Relaxed surfaces of Mg2SnPbO6 (R3)

Miller indices refer to the conventional cell with roughly a = 5.3 Å, c = 14.2 Å. A slab's termination, or an adsorbate's site, needn't be the most stable one. Unless it was free, the lattice is the bulk crystal's, which may come from another functional.

A (0001) slab (6 Mg, 18 O, 3 Pb and 3 Sn atoms), relaxed in r2SCAN with the first 10 atoms held:
30
Lattice="5.3511 0 0 -2.6755 4.6342 0 0 0 27.9704" pbc="T T F"
Mg 0 3.089 11.932
O 1.635 0.055 12.748
O 4.486 1.388 12.748
O 1.906 3.191 12.748
Sn 2.676 1.545 13.659
Pb 0 0 14.321
O 3.391 0.158 15.117
O 1.117 1.619 15.117
O 3.519 2.857 15.117
Mg 0 3.089 16.038
Mg 0 0 7.766
O 1.884 0.021 8.028
O 4.391 1.621 8.028
O 1.751 2.992 8.028
Sn 0 3.089 9.005
Pb 2.676 1.545 9.386
O 0.759 1.684 10.391
O -1.597 3.135 10.391
O 0.837 4.449 10.391
Mg 0 0 11.298
Mg 2.676 1.545 16.602
O -0.795 1.607 17.523
O 1.682 3.142 17.523
O -0.887 4.52 17.523
Sn 0 0 18.545
Pb 0 3.089 18.976
O 3.745 0.009 19.891
O 0.811 1.387 19.891
O 3.471 3.239 19.891
Mg 2.676 1.545 20.144

A (10-14) slab (8 Mg, 24 O, 4 Pb and 4 Sn atoms), relaxed in r2SCAN with the first 18 atoms held:
40
Lattice="5.3511 0 0 0 7.7766 0 0 0 25.694" pbc="T T F"
O 3.391 6.921 10.91
O 1.906 3.072 10.952
Mg 2.676 1.056 11.213
Sn 2.676 4.934 11.227
Pb 0 6.563 11.64
Mg 0 2.658 11.662
O 4.486 4.504 12.047
O 0.843 0.682 12.086
O 3.793 1.666 12.838
O 1.635 5.564 12.856
O 0.715 2.826 13.724
O 4.581 6.754 13.766
Sn 0 0.839 14.041
Mg 0 4.739 14.027
Pb 2.676 2.468 14.453
Mg 2.676 6.34 14.476
O 1.811 0.41 14.86
O 3.519 4.364 14.9
O 3.784 1.995 7.249
O 0.689 3.275 8.132
O 4.666 7.067 8.17
Sn 5.227 1.217 8.397
Mg 5.279 5.134 8.577
Pb 2.631 2.845 8.753
Mg 2.841 6.847 8.974
O 1.741 0.775 9.075
O 3.438 4.808 9.191
O 1.15 5.787 10.001
O 4.267 1.848 10.068
O 1.151 5.391 15.641
O 4.277 1.46 15.655
O 1.955 2.618 16.6
O 3.472 6.542 16.661
Mg 2.485 0.549 16.759
Sn 2.696 4.539 16.895
Mg 0.059 2.271 17.141
Pb 0.092 6.121 17.419
O 0.701 0.372 17.646
O 4.484 4.008 17.594
O 1.617 5.159 18.453

A (01-12) slab (6 Mg, 18 O, 3 Pb and 3 Sn atoms), relaxed in r2SCAN with the first 10 atoms held:
30
Lattice="5.3511 0 0 0 5.6429 0 0 0 24.5454" pbc="T T F"
O 1.811 1.445 11.088
O 0.843 4.232 11.156
Sn 0 2.294 11.456
Mg 2.676 5.13 11.466
O 4.31 0.715 12.204
O 3.793 3.554 12.193
Pb 2.676 2.001 13.111
Mg 0 4.8 13.096
O 0.715 2.755 13.415
O 1.906 5.538 13.458
O 3.502 1.046 7.262
O 4.444 3.863 7.294
Mg 5.186 1.981 7.651
Sn 2.782 4.905 7.66
O 1.1 0.454 8.238
O 1.635 3.298 8.209
Mg 2.672 1.717 9.139
Pb 0.026 4.521 9.199
O 4.587 2.4 9.602
O 3.402 5.263 9.606
O 4.492 4.56 14.941
O 3.529 1.694 15.013
Sn 2.674 5.395 15.343
Mg 0.033 2.556 15.357
O 1.692 3.788 16.133
O 1.115 0.958 16.19
Mg 2.857 2.269 16.855
Pb 5.274 4.991 16.97
O 3.43 0.319 17.261
O 4.631 3.061 17.327

A (01-15) slab (10 Mg, 30 O, 5 Pb and 5 Sn atoms), relaxed in r2SCAN with the first 18 atoms held:
50
Lattice="5.3511 0 0 2.6755 9.0527 0 0 0 26.2849" pbc="T T F"
O 4.31 1.619 11.263
Sn 5.351 3.366 11.264
Mg 2.676 8.881 11.402
O 6.194 5.246 11.823
O 1.906 0.341 12.044
O 3.793 4.189 12.469
Mg 2.676 5.925 12.488
Pb 2.676 2.393 12.634
O 7.162 7.856 12.985
O 6.066 2.943 13.231
O 4.31 6.718 13.68
Sn 5.351 8.465 13.681
Mg 5.351 4.928 13.819
O 3.519 1.292 14.24
O 1.906 5.44 14.462
O 1.117 0.235 14.886
Mg 5.351 1.971 14.905
Pb 2.676 7.492 15.051
O 7.657 8.49 7.126
O 0.944 3.126 7.534
Pb 5.316 1.349 7.872
Mg 5.464 4.832 7.908
O 4.493 6.535 8.199
O 3.414 1.903 8.455
O 1.741 5.569 8.764
Sn 2.746 7.379 8.756
Mg 2.621 3.652 8.982
O 0.887 0.183 9.45
O 4.561 4.281 9.65
Mg 2.714 0.833 10.007
O 6.506 8.145 10.005
Pb 5.343 6.401 10.231
O 1.798 2.758 10.591
O 3.386 6.918 10.833
O 4.483 3.882 15.458
O 6.086 8.036 15.649
Sn 2.667 4.481 16.104
Mg 2.638 0.966 16.217
O 1.596 2.764 16.21
O 3.519 6.424 16.678
O 4.517 1.42 16.82
Mg 5.4 7.213 17.302
O 6.338 5.339 17.431
Pb 5.272 3.446 17.61
O 4.511 8.933 17.753
O 3.382 4.265 18.104
Sn 5.397 0.399 18.309
Mg 2.549 6.051 18.403
O 7.106 7.788 18.68
O 5.633 2.136 19.239
